Relaxed point defects in Ca3Mg8Rh4 (Fm-3m)

Each is one defect in a periodic cell, named by the atoms that it adds and removes. Nearby atoms may have rearranged, and its site needn't be the most stable one. Unless it was free, the lattice is the bulk crystal's, which may come from another functional.

One Rh vacancy (Ca12Mg32Rh15), relaxed in r2SCAN:
59
Lattice="-6.6843 -6.6843 0 6.6843 -6.6843 0 0 0 13.3687" pbc="T T T"
Ca 0 -10.602 0
Ca -3.917 -6.684 0
Rh 0 -6.684 0
Ca 3.917 -6.684 0
Rh -3.342 -3.342 0
Rh 3.342 -3.342 0
Ca 0 -2.767 0
Mg -1.568 -8.252 1.568
Mg 1.568 -8.252 1.568
Mg -1.568 -5.116 1.568
Mg 1.568 -5.116 1.568
Mg -4.422 -4.422 2.26
Mg 4.422 -4.422 2.26
Mg -2.262 -2.262 2.26
Mg 2.262 -2.262 2.26
Ca 0 0 2.772
Rh 0 -10.054 3.31
Rh -3.37 -6.684 3.31
Rh 3.37 -6.684 3.31
Rh 0 -3.315 3.31
Ca 0 -6.684 3.923
Mg -2.237 -8.921 4.441
Mg 2.237 -8.921 4.441
Mg -2.237 -4.448 4.441
Mg 2.237 -4.448 4.441
Mg -5.112 -5.112 5.117
Mg 5.112 -5.112 5.117
Mg -1.572 -1.572 5.117
Mg 1.572 -1.572 5.117
Ca 0 -9.439 6.684
Ca -2.754 -6.684 6.684
Rh 0 -6.684 6.684
Ca 2.754 -6.684 6.684
Ca 0 -3.93 6.684
Rh -3.342 -3.342 6.684
Rh 3.342 -3.342 6.684
Rh 0 0 6.684
Mg -5.112 -5.112 8.252
Mg 5.112 -5.112 8.252
Mg -1.572 -1.572 8.252
Mg 1.572 -1.572 8.252
Mg -2.237 -8.921 8.927
Mg 2.237 -8.921 8.927
Mg -2.237 -4.448 8.927
Mg 2.237 -4.448 8.927
Ca 0 -6.684 9.446
Rh 0 -10.054 10.058
Rh -3.37 -6.684 10.058
Rh 3.37 -6.684 10.058
Rh 0 -3.315 10.058
Ca 0 0 10.597
Mg -4.422 -4.422 11.108
Mg 4.422 -4.422 11.108
Mg -2.262 -2.262 11.108
Mg 2.262 -2.262 11.108
Mg -1.568 -8.252 11.801
Mg 1.568 -8.252 11.801
Mg -1.568 -5.116 11.801
Mg 1.568 -5.116 11.801
